Relaxed structures from a DFT study of these cases:
- a 2-atom Ta cluster on α-cristobalite SiO2(101) with 4.9 F per nm²
- a single Ta adatom on α-cristobalite SiO2(101) with 4.9 F per nm²
- a 3-atom Ta cluster on α-cristobalite SiO2(101) with 4.9 F per nm²
- a 4-atom Ta cluster on α-cristobalite SiO2(101) with 4.9 F per nm²
- a 5-atom Ta cluster on α-cristobalite SiO2(101) with 4.9 F per nm²
- a 6-atom Ta cluster on α-cristobalite SiO2(101) with 4.9 F per nm²

They can include metastable forms and reference structures, such as a clean host or a free molecule. Learned potentials proposed many of the starting structures, and made any amorphous part.

A slab (F8H8O56Si32Ta6, net moment 2 μB), relaxed in rev-vdW-DF2 with the first 40 atoms held:
110
Lattice="12.8567 0 0 -2.0524 12.6918 0 0 0 26.7" pbc="T T F"
H 7.08 2.814 2
H 3.353 5.987 2
H -0.375 9.16 2
H 8.755 12.333 2
H 1.73 0.184 2.474
H 10.859 3.357 2.474
H 7.132 6.53 2.474
H 3.405 9.703 2.474
O 5.86 1.102 3.332
O 2.133 4.275 3.332
O 11.262 7.448 3.332
O 7.535 10.621 3.332
Si 6.589 2.542 3.355
Si 2.862 5.715 3.355
Si -0.866 8.888 3.355
Si 8.264 12.061 3.355
Si 2.254 0.294 3.843
O 9.267 0.518 3.774
Si 11.383 3.467 3.843
O 5.539 3.691 3.774
Si 7.656 6.64 3.843
O 1.812 6.864 3.774
Si 3.929 9.813 3.843
O 10.941 10.037 3.774
O 0 2.816 3.898
O 9.129 5.989 3.898
O 5.402 9.162 3.898
O 1.675 12.335 3.898
Si 5.232 0.017 4.345
O 2.383 1.84 4.29
Si 1.505 3.19 4.345
O 11.512 5.013 4.29
Si 10.634 6.363 4.345
O 7.785 8.186 4.29
Si 6.907 9.536 4.345
O 4.058 11.359 4.29
O 7.806 2.578 4.414
O 4.078 5.75 4.414
O 0.351 8.923 4.414
O 9.48 12.096 4.414
Si 9.105 1.715 4.865
O 10.416 2.673 4.894
Si 5.375 4.889 4.859
O 6.687 5.847 4.894
Si 1.647 8.058 4.864
O 2.959 9.02 4.891
Si 10.78 11.233 4.864
O -0.767 12.195 4.892
O 5.26 0.674 5.843
O 1.535 3.838 5.832
O 6.955 10.177 5.843
O 10.68 6.981 5.851
O 8.902 1.101 6.356
O 5.14 4.285 6.351
O 1.429 7.449 6.35
O 10.585 10.624 6.357
Si 4.755 0.352 7.35
O 5.742 8.402 7.342
Si 6.438 9.867 7.348
O 1.968 11.602 7.319
O 0.324 2.144 7.428
Si 1.018 3.616 7.353
Si 10.226 6.728 7.395
O 9.471 5.286 7.452
O 7.343 3.753 7.726
Si 9.556 1.238 7.843
Si 5.871 4.412 7.8
O 0.008 4.776 7.785
O 3.591 6.911 7.806
Si 2.107 7.594 7.819
O 9.134 7.882 7.782
Si -1.612 10.78 7.839
O 5.339 10.982 7.784
O 11.049 0.594 7.858
O 3.673 1.461 7.859
O -0.141 10.091 7.886
O 2.317 9.165 8.219
O -1.428 12.347 8.235
Si 12.548 0.975 8.341
O 9.681 2.779 8.316
O 2.33 3.675 8.331
O 6.002 5.957 8.28
Si 5.082 7.286 8.307
Si 1.373 10.47 8.313
O 5.989 0.411 8.402
Si 8.801 4.135 8.359
O 11.459 6.848 8.432
O 7.659 9.952 8.415
Si 3.574 2.774 8.787
Si 8.965 9.088 8.846
Si 5.219 12.21 8.838
O 8.613 0.417 8.879
O 4.953 3.596 8.875
O 1.189 6.877 8.937
O 10.269 10.05 8.905
Si -0.331 5.752 9.098
F 11.134 4.632 9.693
F 8.516 4.611 9.849
F 5.028 7.842 9.797
F 1.403 11.032 9.801
F 12.531 1.438 9.864
F 3.243 2.336 10.324
F 8.733 8.522 10.307
F 4.972 11.652 10.298
Ta 1.28 6.264 11.06
Ta -0.693 4.724 11.627
Ta 1.781 3.76 11.754
Ta -0.404 6.831 13.05
Ta 1.636 5.496 13.7
Ta 0.045 3.625 13.846
